Relaxed structures from a DFT study of Ag at the Σ19 (331)[1-10] symmetric tilt grain boundary in fcc Cu

They can include metastable forms and reference structures, such as a clean host or a free molecule. Learned potentials proposed many of the starting structures, and made any amorphous part.

A periodic cell (AgCu223), relaxed in r2SCAN with the first 40 atoms held:
224
Lattice="10.1135 0 0 5.0567 11.0209 0 0 0 23.4153" pbc="T T T"
Cu 6.321 10.588 0.041
Cu 8.849 10.588 0.041
Cu 11.377 10.588 0.041
Cu 13.906 10.588 0.041
Cu 3.793 7.366 0.924
Cu 6.321 7.366 0.924
Cu 8.849 7.366 0.924
Cu 11.377 7.366 0.924
Cu 2.528 1.456 1.102
Cu 5.057 1.456 1.102
Cu 7.585 1.456 1.102
Cu 10.113 1.456 1.102
Cu 3.793 3.481 1.735
Cu 6.321 3.481 1.735
Cu 8.849 3.481 1.735
Cu 11.377 3.481 1.735
Cu 5.057 9.271 1.764
Cu 7.585 9.271 1.764
Cu 10.113 9.271 1.764
Cu 12.641 9.271 1.764
Cu 2.528 3.761 21.651
Cu 5.057 3.761 21.651
Cu 7.585 3.761 21.651
Cu 10.113 3.761 21.651
Cu 6.321 8.992 21.681
Cu 8.849 8.992 21.681
Cu 11.377 8.992 21.681
Cu 13.906 8.992 21.681
Cu 5.057 6.966 22.313
Cu 7.585 6.966 22.313
Cu 10.113 6.966 22.313
Cu 12.641 6.966 22.313
Cu 1.264 1.856 22.492
Cu 3.793 1.856 22.492
Cu 6.321 1.856 22.492
Cu 8.849 1.856 22.492
Cu 3.793 5.078 23.374
Cu 6.321 5.078 23.374
Cu 8.849 5.078 23.374
Cu 11.377 5.078 23.374
Cu 5.056 5.629 2.31
Cu 7.584 5.628 2.308
Cu 10.113 5.627 2.307
Cu 12.642 5.628 2.308
Cu 1.262 0.127 2.718
Cu 3.791 0.127 2.714
Cu 6.32 0.126 2.714
Cu 8.848 0.127 2.718
Cu 3.791 7.697 3.338
Cu 6.318 7.697 3.338
Cu 8.845 7.694 3.335
Cu 11.377 7.694 3.335
Cu 2.526 2.148 3.482
Cu 5.055 2.148 3.481
Cu 7.584 2.148 3.482
Cu 10.112 2.147 3.485
Cu 3.792 4.236 4.111
Cu 6.319 4.236 4.111
Cu 8.848 4.235 4.109
Cu 11.376 4.235 4.109
Cu 5.055 9.689 4.284
Cu 7.583 9.688 4.283
Cu 10.111 9.684 4.275
Cu 12.64 9.688 4.283
Cu 5.055 6.25 4.914
Cu 7.582 6.247 4.909
Cu 10.112 6.247 4.904
Cu 12.643 6.247 4.908
Cu 3.79 0.678 5.141
Cu 6.32 0.677 5.142
Cu 1.263 0.677 5.153
Cu 8.847 0.677 5.153
Cu 2.523 2.739 5.848
Cu 5.055 2.738 5.848
Cu 7.587 2.739 5.848
Cu 8.844 8.249 5.843
Cu 11.379 8.249 5.843
Cu 10.112 2.735 5.854
Cu 3.792 8.258 5.851
Cu 6.318 8.258 5.851
Cu 3.793 4.791 6.55
Cu 6.316 4.791 6.549
Cu 8.847 4.796 6.544
Cu 11.375 4.796 6.544
Cu 10.111 10.239 6.764
Cu 5.055 10.254 6.796
Cu 7.585 10.252 6.8
Cu 12.637 10.252 6.8
Cu 5.055 6.817 7.41
Cu 7.575 6.807 7.401
Cu 10.112 6.809 7.395
Cu 12.649 6.808 7.401
Cu 1.256 1.244 7.604
Cu 8.852 1.244 7.604
Cu 3.769 1.268 7.569
Cu 6.34 1.268 7.569
Cu 2.52 3.335 8.222
Cu 5.055 3.317 8.231
Cu 7.59 3.335 8.222
Cu 10.111 3.335 8.222
Cu 6.314 8.808 8.376
Cu 8.826 8.765 8.363
Cu 11.399 8.765 8.364
Cu 13.911 8.808 8.376
Cu 3.796 5.345 8.964
Cu 6.314 5.345 8.964
Cu 8.848 5.357 8.96
Cu 11.375 5.357 8.96
Cu 5.054 10.876 9.422
Cu 7.519 10.872 9.427
Ag 10.111 10.859 9.43
Cu 12.703 10.872 9.427
Cu 5.053 7.218 9.926
Cu 7.565 7.207 9.918
Cu 10.11 7.219 9.911
Cu 12.655 7.207 9.917
Cu 1.251 2.031 9.99
Cu 8.855 2.031 9.99
Cu 3.754 2.058 10.014
Cu 6.351 2.059 10.014
Cu 2.515 4.08 10.608
Cu 5.053 4.068 10.61
Cu 7.592 4.08 10.608
Cu 10.11 4.073 10.605
Cu 6.308 9.105 10.813
Cu 13.906 9.105 10.813
Cu 8.813 9.037 10.858
Cu 11.402 9.036 10.859
Cu 3.789 5.949 11.681
Cu 6.314 5.949 11.681
Cu 8.845 5.964 11.673
Cu 11.371 5.964 11.673
Cu 1.26 0.413 11.751
Cu 3.771 0.413 11.783
Cu 6.345 0.412 11.782
Cu 8.856 0.412 11.75
Cu 3.791 3.655 12.629
Cu 6.325 3.655 12.629
Cu 8.853 3.669 12.633
Cu 11.376 3.669 12.634
Cu 5.055 9.565 12.829
Cu 7.569 9.567 12.838
Cu 10.111 9.576 12.826
Cu 12.655 9.567 12.838
Cu 2.522 1.756 13.473
Cu 5.058 1.751 13.471
Cu 7.593 1.755 13.473
Cu 10.114 1.755 13.465
Cu 3.793 7.539 13.458
Cu 6.318 7.539 13.458
Cu 8.847 7.549 13.453
Cu 11.377 7.549 13.453
Cu 2.528 5.393 14.027
Cu 5.056 5.387 14.027
Cu 7.585 5.393 14.027
Cu 10.113 5.399 14.027
Cu 6.318 10.901 14.439
Cu 8.847 10.899 14.437
Cu 11.38 10.898 14.437
Cu 13.91 10.9 14.439
Cu 3.792 3.32 15.047
Cu 6.322 3.32 15.047
Cu 8.851 3.323 15.048
Cu 11.377 3.323 15.048
Cu 5.058 8.869 15.205
Cu 7.585 8.87 15.208
Cu 10.115 8.872 15.203
Cu 12.644 8.869 15.208
Cu 3.793 6.776 15.831
Cu 6.321 6.776 15.831
Cu 8.85 6.778 15.829
Cu 11.378 6.778 15.829
Cu 2.528 1.332 15.999
Cu 5.057 1.331 15.998
Cu 7.585 1.332 15.999
Cu 10.113 1.334 15.998
Cu 2.529 4.761 16.628
Cu 5.057 4.76 16.628
Cu 7.586 4.761 16.628
Cu 10.114 4.763 16.629
Cu 6.321 10.334 16.864
Cu 8.849 10.334 16.864
Cu 11.378 10.334 16.864
Cu 13.907 10.334 16.864
Cu 3.792 2.759 17.565
Cu 6.321 2.758 17.565
Cu 8.849 2.759 17.566
Cu 11.377 2.76 17.566
Cu 5.057 8.269 17.569
Cu 7.585 8.269 17.57
Cu 10.113 8.269 17.567
Cu 12.642 8.269 17.57
Cu 3.792 6.204 18.271
Cu 6.32 6.204 18.271
Cu 8.849 6.205 18.27
Cu 11.377 6.205 18.27
Cu 2.527 0.754 18.502
Cu 5.056 0.754 18.502
Cu 7.584 0.754 18.502
Cu 10.113 0.754 18.502
Cu 2.528 4.188 19.133
Cu 5.056 4.187 19.133
Cu 7.585 4.188 19.133
Cu 10.113 4.188 19.133
Cu 6.32 9.76 19.304
Cu 8.848 9.759 19.304
Cu 11.377 9.759 19.304
Cu 13.905 9.76 19.304
Cu 5.055 7.668 19.934
Cu 7.583 7.667 19.934
Cu 10.112 7.667 19.933
Cu 12.64 7.667 19.934
Cu 1.263 2.194 20.078
Cu 3.792 2.194 20.078
Cu 6.32 2.193 20.078
Cu 8.849 2.194 20.078
Cu 3.792 5.641 20.7
Cu 6.32 5.641 20.7
Cu 8.848 5.642 20.7
Cu 11.377 5.642 20.699
Cu 2.528 0.122 21.105
Cu 5.056 0.121 21.104
Cu 7.585 0.121 21.105
Cu 10.113 0.121 21.105

A periodic cell (AgCu223), relaxed in r2SCAN with the first 40 atoms held:
224
Lattice="10.1135 0 0 5.0567 11.0209 0 0 0 23.4153" pbc="T T T"
Cu 6.321 10.588 0.041
Cu 8.849 10.588 0.041
Cu 11.377 10.588 0.041
Cu 13.906 10.588 0.041
Cu 3.793 7.366 0.924
Cu 6.321 7.366 0.924
Cu 8.849 7.366 0.924
Cu 11.377 7.366 0.924
Cu 2.528 1.456 1.102
Cu 5.057 1.456 1.102
Cu 7.585 1.456 1.102
Cu 10.113 1.456 1.102
Cu 3.793 3.481 1.735
Cu 6.321 3.481 1.735
Cu 8.849 3.481 1.735
Cu 11.377 3.481 1.735
Cu 5.057 9.271 1.764
Cu 7.585 9.271 1.764
Cu 10.113 9.271 1.764
Cu 12.641 9.271 1.764
Cu 2.528 3.761 21.651
Cu 5.057 3.761 21.651
Cu 7.585 3.761 21.651
Cu 10.113 3.761 21.651
Cu 6.321 8.992 21.681
Cu 8.849 8.992 21.681
Cu 11.377 8.992 21.681
Cu 13.906 8.992 21.681
Cu 5.057 6.966 22.313
Cu 7.585 6.966 22.313
Cu 10.113 6.966 22.313
Cu 12.641 6.966 22.313
Cu 1.264 1.856 22.492
Cu 3.793 1.856 22.492
Cu 6.321 1.856 22.492
Cu 8.849 1.856 22.492
Cu 3.793 5.078 23.374
Cu 6.321 5.078 23.374
Cu 8.849 5.078 23.374
Cu 11.377 5.078 23.374
Cu 5.056 5.627 2.31
Cu 7.584 5.627 2.31
Cu 10.112 5.627 2.308
Cu 12.641 5.627 2.308
Cu 1.262 0.129 2.712
Cu 3.791 0.129 2.712
Cu 6.319 0.129 2.712
Cu 8.848 0.129 2.712
Cu 3.791 7.694 3.335
Cu 6.318 7.693 3.337
Cu 8.846 7.694 3.335
Cu 11.375 7.694 3.334
Cu 2.527 2.154 3.479
Cu 5.055 2.154 3.48
Cu 7.583 2.154 3.48
Cu 10.111 2.154 3.479
Cu 3.792 4.239 4.114
Cu 6.319 4.24 4.115
Cu 8.847 4.239 4.113
Cu 11.376 4.238 4.11
Cu 5.055 9.69 4.275
Cu 7.582 9.69 4.275
Cu 10.11 9.69 4.274
Cu 12.64 9.69 4.273
Cu 5.055 6.25 4.917
Cu 7.584 6.25 4.917
Cu 10.111 6.248 4.908
Cu 12.641 6.248 4.908
Cu 1.262 0.69 5.134
Cu 3.791 0.689 5.134
Cu 6.319 0.689 5.135
Cu 8.847 0.688 5.134
Cu 2.527 2.743 5.848
Cu 10.11 2.743 5.848
Cu 3.792 8.256 5.84
Cu 6.319 8.255 5.845
Cu 8.845 8.256 5.84
Cu 11.375 8.255 5.836
Cu 5.055 2.744 5.85
Cu 7.582 2.744 5.851
Cu 11.375 4.798 6.55
Cu 3.791 4.8 6.558
Cu 6.318 4.802 6.561
Cu 8.845 4.8 6.558
Cu 5.056 10.266 6.765
Cu 7.58 10.267 6.765
Cu 10.11 10.264 6.764
Cu 12.64 10.264 6.764
Cu 5.055 6.819 7.415
Cu 7.583 6.819 7.415
Cu 10.11 6.815 7.393
Cu 12.641 6.815 7.394
Cu 1.261 1.248 7.582
Cu 3.79 1.245 7.581
Cu 6.318 1.244 7.583
Cu 8.846 1.245 7.581
Cu 2.526 3.332 8.219
Cu 5.055 3.33 8.222
Cu 7.581 3.33 8.222
Cu 10.11 3.332 8.219
Cu 6.319 8.833 8.347
Cu 8.838 8.839 8.338
Cu 11.376 8.834 8.334
Cu 13.913 8.838 8.338
Cu 3.794 5.353 8.99
Cu 6.318 5.353 8.993
Cu 8.842 5.352 8.991
Cu 11.375 5.356 8.972
Cu 5.054 10.881 9.387
Cu 7.581 10.881 9.387
Cu 10.11 10.874 9.388
Cu 12.638 10.874 9.387
Cu 10.076 7.282 9.838
Cu 12.67 7.282 9.839
Cu 5.064 7.262 9.902
Cu 7.569 7.262 9.902
Cu 1.259 1.997 9.965
Cu 3.788 1.99 9.962
Cu 6.316 1.988 9.964
Cu 8.843 1.99 9.962
Cu 2.534 4.006 10.603
Cu 5.056 4.004 10.609
Cu 7.577 4.004 10.609
Cu 10.099 4.005 10.603
Cu 8.84 9.145 10.777
Cu 11.37 9.131 10.772
Cu 13.901 9.145 10.777
Cu 6.314 9.154 10.777
Cu 3.862 5.945 11.629
Cu 6.314 5.935 11.635
Cu 8.765 5.945 11.63
Ag 11.37 6.057 11.707
Cu 1.267 0.413 11.755
Cu 3.797 0.405 11.752
Cu 6.324 0.399 11.75
Cu 8.85 0.405 11.752
Cu 6.322 3.678 12.65
Cu 11.379 3.637 12.652
Cu 3.788 3.686 12.654
Cu 8.856 3.686 12.654
Cu 5.053 9.536 12.808
Cu 7.585 9.536 12.808
Cu 10.112 9.533 12.811
Cu 12.64 9.533 12.811
Cu 6.32 7.516 13.438
Cu 2.537 1.747 13.465
Cu 10.108 1.747 13.464
Cu 5.059 1.754 13.456
Cu 7.585 1.754 13.456
Cu 3.781 7.512 13.456
Cu 8.859 7.512 13.456
Cu 11.377 7.588 13.629
Cu 5.057 5.389 14.043
Cu 7.585 5.389 14.043
Cu 2.532 5.375 14.105
Cu 10.109 5.375 14.107
Cu 6.321 10.886 14.412
Cu 8.849 10.888 14.413
Cu 11.378 10.886 14.413
Cu 13.907 10.888 14.413
Cu 3.795 3.307 15.059
Cu 6.322 3.311 15.054
Cu 8.848 3.306 15.059
Cu 11.379 3.303 15.063
Cu 5.063 8.861 15.19
Cu 7.582 8.861 15.19
Cu 10.094 8.89 15.235
Cu 12.664 8.89 15.234
Cu 3.793 6.781 15.847
Cu 6.322 6.776 15.831
Cu 8.85 6.782 15.846
Cu 11.378 6.783 15.908
Cu 2.528 1.316 15.99
Cu 5.057 1.316 15.986
Cu 7.585 1.316 15.986
Cu 10.114 1.316 15.99
Cu 10.114 4.75 16.65
Cu 2.53 4.75 16.649
Cu 5.057 4.758 16.632
Cu 7.586 4.758 16.632
Cu 6.321 10.327 16.853
Cu 8.842 10.335 16.863
Cu 11.378 10.336 16.866
Cu 13.913 10.335 16.863
Cu 1.264 2.743 17.569
Cu 3.794 2.745 17.565
Cu 6.321 2.748 17.561
Cu 8.848 2.745 17.565
Cu 5.057 8.268 17.566
Cu 7.585 8.269 17.566
Cu 10.111 8.276 17.591
Cu 12.644 8.276 17.59
Cu 3.792 6.203 18.278
Cu 6.321 6.203 18.271
Cu 8.849 6.203 18.278
Cu 11.377 6.199 18.301
Cu 2.526 0.748 18.502
Cu 5.055 0.75 18.501
Cu 7.585 0.75 18.502
Cu 10.114 0.748 18.503
Cu 2.529 4.178 19.138
Cu 5.057 4.182 19.131
Cu 7.585 4.182 19.131
Cu 10.113 4.178 19.138
Cu 6.32 9.757 19.301
Cu 8.847 9.76 19.308
Cu 11.377 9.762 19.311
Cu 13.906 9.76 19.308
Cu 5.056 7.667 19.933
Cu 7.583 7.667 19.933
Cu 10.111 7.667 19.944
Cu 12.641 7.667 19.944
Cu 1.264 2.188 20.081
Cu 3.793 2.189 20.079
Cu 6.32 2.19 20.077
Cu 8.848 2.188 20.079
Cu 3.793 5.639 20.701
Cu 6.32 5.64 20.698
Cu 8.848 5.639 20.701
Cu 11.377 5.637 20.709
Cu 2.527 0.12 21.106
Cu 5.056 0.121 21.108
Cu 7.585 0.121 21.108
Cu 10.114 0.12 21.106

A periodic cell (AgCu223), relaxed in r2SCAN with the first 40 atoms held:
224
Lattice="10.1135 0 0 5.0567 11.0209 0 0 0 23.4153" pbc="T T T"
Cu 6.321 10.588 0.041
Cu 8.849 10.588 0.041
Cu 11.377 10.588 0.041
Cu 13.906 10.588 0.041
Cu 3.793 7.366 0.924
Cu 6.321 7.366 0.924
Cu 8.849 7.366 0.924
Cu 11.377 7.366 0.924
Cu 2.528 1.456 1.102
Cu 5.057 1.456 1.102
Cu 7.585 1.456 1.102
Cu 10.113 1.456 1.102
Cu 3.793 3.481 1.735
Cu 6.321 3.481 1.735
Cu 8.849 3.481 1.735
Cu 11.377 3.481 1.735
Cu 5.057 9.271 1.764
Cu 7.585 9.271 1.764
Cu 10.113 9.271 1.764
Cu 12.641 9.271 1.764
Cu 2.528 3.761 21.651
Cu 5.057 3.761 21.651
Cu 7.585 3.761 21.651
Cu 10.113 3.761 21.651
Cu 6.321 8.992 21.681
Cu 8.849 8.992 21.681
Cu 11.377 8.992 21.681
Cu 13.906 8.992 21.681
Cu 5.057 6.966 22.313
Cu 7.585 6.966 22.313
Cu 10.113 6.966 22.313
Cu 12.641 6.966 22.313
Cu 1.264 1.856 22.492
Cu 3.793 1.856 22.492
Cu 6.321 1.856 22.492
Cu 8.849 1.856 22.492
Cu 3.793 5.078 23.374
Cu 6.321 5.078 23.374
Cu 8.849 5.078 23.374
Cu 11.377 5.078 23.374
Cu 5.056 5.629 2.308
Cu 7.584 5.629 2.308
Cu 10.113 5.629 2.309
Cu 12.641 5.629 2.309
Cu 1.262 0.13 2.715
Cu 3.791 0.13 2.716
Cu 6.319 0.13 2.716
Cu 8.847 0.13 2.716
Cu 3.789 7.701 3.335
Cu 6.318 7.701 3.334
Cu 8.848 7.702 3.335
Cu 11.375 7.702 3.336
Cu 2.527 2.152 3.484
Cu 5.055 2.151 3.484
Cu 7.583 2.151 3.484
Cu 10.112 2.152 3.484
Cu 3.791 4.239 4.11
Cu 6.32 4.239 4.111
Cu 8.848 4.24 4.11
Cu 11.376 4.239 4.112
Cu 5.053 9.696 4.278
Cu 7.584 9.696 4.278
Cu 10.111 9.697 4.28
Cu 12.639 9.697 4.28
Cu 5.055 6.256 4.904
Cu 7.584 6.256 4.904
Cu 10.113 6.256 4.907
Cu 12.639 6.256 4.907
Cu 1.262 0.686 5.146
Cu 3.791 0.687 5.151
Cu 6.319 0.687 5.15
Cu 8.847 0.687 5.151
Cu 6.319 8.266 5.837
Cu 8.848 8.265 5.841
Cu 11.375 8.266 5.844
Cu 13.902 8.265 5.841
Cu 2.527 2.743 5.855
Cu 5.055 2.743 5.854
Cu 7.583 2.743 5.854
Cu 10.111 2.743 5.855
Cu 3.791 4.808 6.541
Cu 6.318 4.809 6.543
Cu 8.845 4.808 6.541
Cu 11.375 4.804 6.546
Cu 5.053 10.261 6.786
Cu 7.584 10.262 6.786
Cu 10.112 10.265 6.792
Cu 12.639 10.265 6.792
Cu 5.056 6.833 7.394
Cu 7.581 6.833 7.394
Cu 10.112 6.83 7.399
Cu 12.638 6.83 7.399
Cu 1.261 1.252 7.59
Cu 3.789 1.254 7.607
Cu 6.318 1.253 7.603
Cu 8.847 1.254 7.607
Cu 5.059 3.348 8.217
Cu 7.576 3.348 8.217
Cu 2.538 3.352 8.221
Cu 10.097 3.352 8.221
Cu 6.319 8.812 8.357
Cu 8.854 8.81 8.36
Cu 11.376 8.816 8.366
Cu 13.898 8.809 8.36
Cu 3.802 5.381 8.947
Cu 8.834 5.381 8.947
Cu 6.318 5.379 8.957
Cu 11.375 5.371 8.953
Cu 5.03 10.834 9.375
Cu 7.604 10.835 9.377
Cu 10.116 10.884 9.408
Cu 12.632 10.884 9.408
Cu 5.054 7.242 9.92
Cu 7.58 7.242 9.92
Cu 10.108 7.229 9.926
Cu 12.638 7.229 9.926
Cu 3.853 2.039 9.993
Cu 6.315 2.037 9.989
Cu 8.776 2.038 9.995
Ag 1.257 2.005 10.161
Cu 5.061 4.092 10.599
Cu 7.572 4.093 10.599
Cu 2.56 4.162 10.61
Cu 10.073 4.163 10.61
Cu 6.314 9.125 10.789
Cu 8.849 9.126 10.786
Cu 11.371 9.125 10.787
Cu 13.893 9.125 10.786
Cu 3.778 0.393 11.747
Cu 6.325 0.403 11.74
Cu 8.873 0.392 11.746
Cu 3.807 5.984 11.691
Cu 6.314 5.965 11.674
Cu 8.821 5.984 11.691
Cu 11.371 5.987 11.692
Cu 1.27 0.278 11.905
Cu 3.799 3.663 12.625
Cu 6.323 3.659 12.626
Cu 8.847 3.663 12.625
Cu 11.379 3.678 12.619
Cu 5.038 9.473 12.831
Cu 7.604 9.472 12.832
Cu 10.116 9.537 12.814
Cu 12.639 9.538 12.813
Cu 5.057 1.741 13.449
Cu 7.591 1.741 13.449
Cu 2.529 1.757 13.465
Cu 10.118 1.756 13.464
Cu 3.776 7.511 13.501
Cu 6.322 7.495 13.494
Cu 8.868 7.51 13.502
Cu 11.379 7.533 13.489
Cu 2.527 5.374 14.041
Cu 5.056 5.369 14.044
Cu 7.587 5.369 14.044
Cu 10.117 5.374 14.041
Cu 6.323 10.865 14.426
Cu 8.844 10.882 14.411
Cu 11.379 10.886 14.415
Cu 13.914 10.881 14.411
Cu 3.795 3.306 15.044
Cu 6.323 3.302 15.042
Cu 8.85 3.306 15.044
Cu 11.379 3.311 15.044
Cu 5.059 8.854 15.219
Cu 7.588 8.854 15.219
Cu 10.116 8.87 15.211
Cu 12.645 8.87 15.211
Cu 11.379 6.77 15.845
Cu 3.793 6.765 15.854
Cu 6.322 6.762 15.854
Cu 8.852 6.765 15.854
Cu 2.527 1.316 15.985
Cu 5.056 1.315 15.982
Cu 7.588 1.315 15.982
Cu 10.117 1.315 15.985
Cu 2.53 4.747 16.632
Cu 5.059 4.743 16.633
Cu 7.586 4.743 16.633
Cu 10.115 4.747 16.632
Cu 6.322 10.326 16.864
Cu 8.849 10.329 16.858
Cu 11.379 10.33 16.859
Cu 13.908 10.329 16.858
Cu 1.265 2.745 17.561
Cu 3.793 2.743 17.56
Cu 6.322 2.741 17.559
Cu 8.85 2.743 17.56
Cu 5.057 8.264 17.579
Cu 7.586 8.264 17.579
Cu 10.114 8.266 17.573
Cu 12.642 8.266 17.573
Cu 3.793 6.195 18.278
Cu 6.321 6.194 18.279
Cu 8.849 6.195 18.278
Cu 11.378 6.197 18.275
Cu 2.528 0.747 18.499
Cu 5.056 0.747 18.499
Cu 7.586 0.747 18.498
Cu 10.114 0.747 18.499
Cu 2.529 4.177 19.132
Cu 5.057 4.176 19.132
Cu 7.585 4.176 19.132
Cu 10.114 4.177 19.132
Cu 6.321 9.757 19.307
Cu 8.849 9.757 19.305
Cu 11.377 9.757 19.304
Cu 13.906 9.757 19.305
Cu 5.055 7.664 19.938
Cu 7.584 7.664 19.938
Cu 10.112 7.665 19.936
Cu 12.64 7.665 19.936
Cu 1.264 2.187 20.078
Cu 3.792 2.187 20.078
Cu 6.321 2.186 20.078
Cu 8.849 2.187 20.078
Cu 3.792 5.637 20.701
Cu 6.32 5.637 20.701
Cu 8.849 5.638 20.7
Cu 11.377 5.638 20.699
Cu 2.528 0.12 21.106
Cu 5.057 0.12 21.105
Cu 7.585 0.119 21.105
Cu 10.113 0.12 21.105

A periodic cell (AgCu223), relaxed in r2SCAN with the first 40 atoms held:
224
Lattice="10.1135 0 0 5.0567 11.0209 0 0 0 23.4153" pbc="T T T"
Cu 6.321 10.588 0.041
Cu 8.849 10.588 0.041
Cu 11.377 10.588 0.041
Cu 13.906 10.588 0.041
Cu 3.793 7.366 0.924
Cu 6.321 7.366 0.924
Cu 8.849 7.366 0.924
Cu 11.377 7.366 0.924
Cu 2.528 1.456 1.102
Cu 5.057 1.456 1.102
Cu 7.585 1.456 1.102
Cu 10.113 1.456 1.102
Cu 3.793 3.481 1.735
Cu 6.321 3.481 1.735
Cu 8.849 3.481 1.735
Cu 11.377 3.481 1.735
Cu 5.057 9.271 1.764
Cu 7.585 9.271 1.764
Cu 10.113 9.271 1.764
Cu 12.641 9.271 1.764
Cu 2.528 3.761 21.651
Cu 5.057 3.761 21.651
Cu 7.585 3.761 21.651
Cu 10.113 3.761 21.651
Cu 6.321 8.992 21.681
Cu 8.849 8.992 21.681
Cu 11.377 8.992 21.681
Cu 13.906 8.992 21.681
Cu 5.057 6.966 22.313
Cu 7.585 6.966 22.313
Cu 10.113 6.966 22.313
Cu 12.641 6.966 22.313
Cu 1.264 1.856 22.492
Cu 3.793 1.856 22.492
Cu 6.321 1.856 22.492
Cu 8.849 1.856 22.492
Cu 3.793 5.078 23.374
Cu 6.321 5.078 23.374
Cu 8.849 5.078 23.374
Cu 11.377 5.078 23.374
Cu 5.056 5.628 2.313
Cu 7.584 5.628 2.312
Cu 10.112 5.626 2.308
Cu 12.642 5.626 2.308
Cu 1.262 0.128 2.716
Cu 3.79 0.13 2.712
Cu 6.319 0.13 2.712
Cu 8.849 0.129 2.712
Cu 3.792 7.695 3.338
Cu 6.319 7.697 3.34
Cu 8.845 7.695 3.338
Cu 11.375 7.69 3.329
Cu 2.526 2.155 3.48
Cu 5.055 2.154 3.482
Cu 7.583 2.154 3.482
Cu 10.113 2.154 3.48
Cu 3.794 4.236 4.114
Cu 6.32 4.237 4.119
Cu 8.845 4.235 4.114
Cu 11.376 4.237 4.111
Cu 5.055 9.691 4.282
Cu 7.582 9.691 4.282
Cu 10.109 9.69 4.269
Cu 12.642 9.69 4.269
Cu 10.108 6.243 4.906
Cu 12.644 6.243 4.906
Cu 5.057 6.251 4.919
Cu 7.582 6.251 4.919
Cu 1.263 0.691 5.143
Cu 3.781 0.696 5.134
Cu 6.319 0.691 5.137
Cu 8.857 0.696 5.134
Cu 11.375 8.238 5.808
Cu 2.526 2.742 5.856
Cu 5.057 2.733 5.861
Cu 7.581 2.733 5.861
Cu 10.111 2.742 5.856
Cu 3.792 8.257 5.852
Cu 6.319 8.259 5.853
Cu 8.846 8.257 5.852
Cu 3.799 4.791 6.554
Cu 6.318 4.796 6.561
Cu 8.838 4.791 6.554
Cu 11.375 4.796 6.551
Cu 10.075 10.29 6.734
Cu 12.675 10.291 6.734
Cu 5.064 10.27 6.782
Cu 7.573 10.27 6.783
Cu 5.062 6.819 7.418
Cu 7.576 6.819 7.419
Cu 10.088 6.788 7.396
Cu 12.664 6.788 7.396
Cu 6.318 1.227 7.616
Cu 1.261 1.256 7.603
Cu 3.786 1.25 7.608
Cu 8.85 1.25 7.607
Cu 2.525 3.342 8.227
Cu 5.058 3.327 8.231
Cu 7.578 3.327 8.231
Cu 10.111 3.343 8.227
Cu 6.319 8.822 8.372
Cu 8.787 8.823 8.372
Ag 11.376 8.849 8.399
Cu 13.966 8.823 8.372
Cu 3.801 5.356 8.978
Cu 6.318 5.359 8.985
Cu 8.835 5.356 8.978
Cu 11.375 5.372 8.974
Cu 5.057 10.896 9.415
Cu 7.577 10.896 9.416
Cu 10.092 10.933 9.479
Cu 12.656 10.934 9.478
Cu 1.259 2.034 9.989
Cu 3.776 2.038 9.996
Cu 6.316 2.033 10.006
Cu 8.856 2.039 9.996
Cu 5.059 7.235 9.951
Cu 7.574 7.236 9.951
Cu 10.079 7.195 9.986
Cu 12.668 7.194 9.987
Cu 2.522 4.073 10.609
Cu 5.053 4.056 10.613
Cu 7.581 4.056 10.613
Cu 10.111 4.072 10.609
Cu 6.313 9.147 10.792
Cu 8.847 9.139 10.801
Cu 13.894 9.139 10.8
Cu 11.37 9.061 10.918
Cu 3.801 5.925 11.702
Cu 6.314 5.931 11.683
Cu 8.827 5.925 11.701
Cu 11.371 5.937 11.704
Cu 1.266 0.424 11.756
Cu 3.787 0.424 11.761
Cu 6.322 0.403 11.764
Cu 8.858 0.424 11.761
Cu 3.792 3.632 12.632
Cu 6.322 3.638 12.636
Cu 8.852 3.633 12.632
Cu 11.379 3.638 12.631
Cu 5.059 9.558 12.821
Cu 7.578 9.558 12.821
Cu 10.091 9.575 12.851
Cu 12.66 9.575 12.851
Cu 2.527 1.74 13.483
Cu 5.058 1.734 13.481
Cu 7.586 1.734 13.481
Cu 10.116 1.739 13.483
Cu 3.791 7.535 13.457
Cu 6.32 7.53 13.451
Cu 8.849 7.535 13.456
Cu 11.376 7.551 13.453
Cu 2.527 5.381 14.027
Cu 5.056 5.377 14.029
Cu 7.585 5.377 14.029
Cu 10.113 5.381 14.027
Cu 6.321 10.884 14.438
Cu 8.84 10.889 14.449
Cu 13.915 10.889 14.449
Cu 11.378 10.886 14.45
Cu 3.793 3.311 15.051
Cu 6.321 3.309 15.052
Cu 8.849 3.311 15.051
Cu 11.378 3.315 15.051
Cu 5.058 8.858 15.202
Cu 7.585 8.858 15.202
Cu 10.113 8.86 15.213
Cu 12.644 8.86 15.213
Cu 3.793 6.767 15.831
Cu 6.321 6.767 15.829
Cu 8.849 6.767 15.83
Cu 11.378 6.768 15.828
Cu 2.525 1.324 16.005
Cu 5.055 1.322 16.005
Cu 7.586 1.322 16.005
Cu 10.115 1.324 16.005
Cu 2.529 4.754 16.63
Cu 5.057 4.753 16.63
Cu 7.585 4.753 16.63
Cu 10.113 4.754 16.63
Cu 6.321 10.324 16.864
Cu 8.848 10.325 16.869
Cu 11.377 10.325 16.872
Cu 13.907 10.325 16.869
Cu 1.264 2.755 17.569
Cu 3.792 2.753 17.569
Cu 6.32 2.752 17.569
Cu 8.849 2.753 17.569
Cu 5.056 8.261 17.567
Cu 7.584 8.261 17.567
Cu 10.113 8.261 17.572
Cu 12.641 8.261 17.572
Cu 3.792 6.199 18.271
Cu 6.32 6.199 18.27
Cu 8.848 6.199 18.271
Cu 11.377 6.198 18.271
Cu 2.527 0.749 18.505
Cu 5.055 0.749 18.507
Cu 7.584 0.749 18.507
Cu 10.113 0.749 18.505
Cu 2.528 4.185 19.135
Cu 5.056 4.184 19.135
Cu 7.584 4.184 19.134
Cu 10.113 4.185 19.135
Cu 6.32 9.755 19.304
Cu 8.848 9.755 19.306
Cu 11.377 9.755 19.308
Cu 13.905 9.755 19.306
Cu 5.055 7.665 19.933
Cu 7.583 7.665 19.933
Cu 10.112 7.664 19.935
Cu 12.64 7.664 19.935
Cu 1.263 2.191 20.079
Cu 3.792 2.191 20.08
Cu 6.32 2.191 20.08
Cu 8.848 2.191 20.08
Cu 3.792 5.64 20.7
Cu 6.32 5.64 20.7
Cu 8.848 5.64 20.7
Cu 11.377 5.64 20.7
Cu 2.528 0.12 21.105
Cu 5.056 0.12 21.106
Cu 7.585 0.12 21.106
Cu 10.113 0.12 21.105
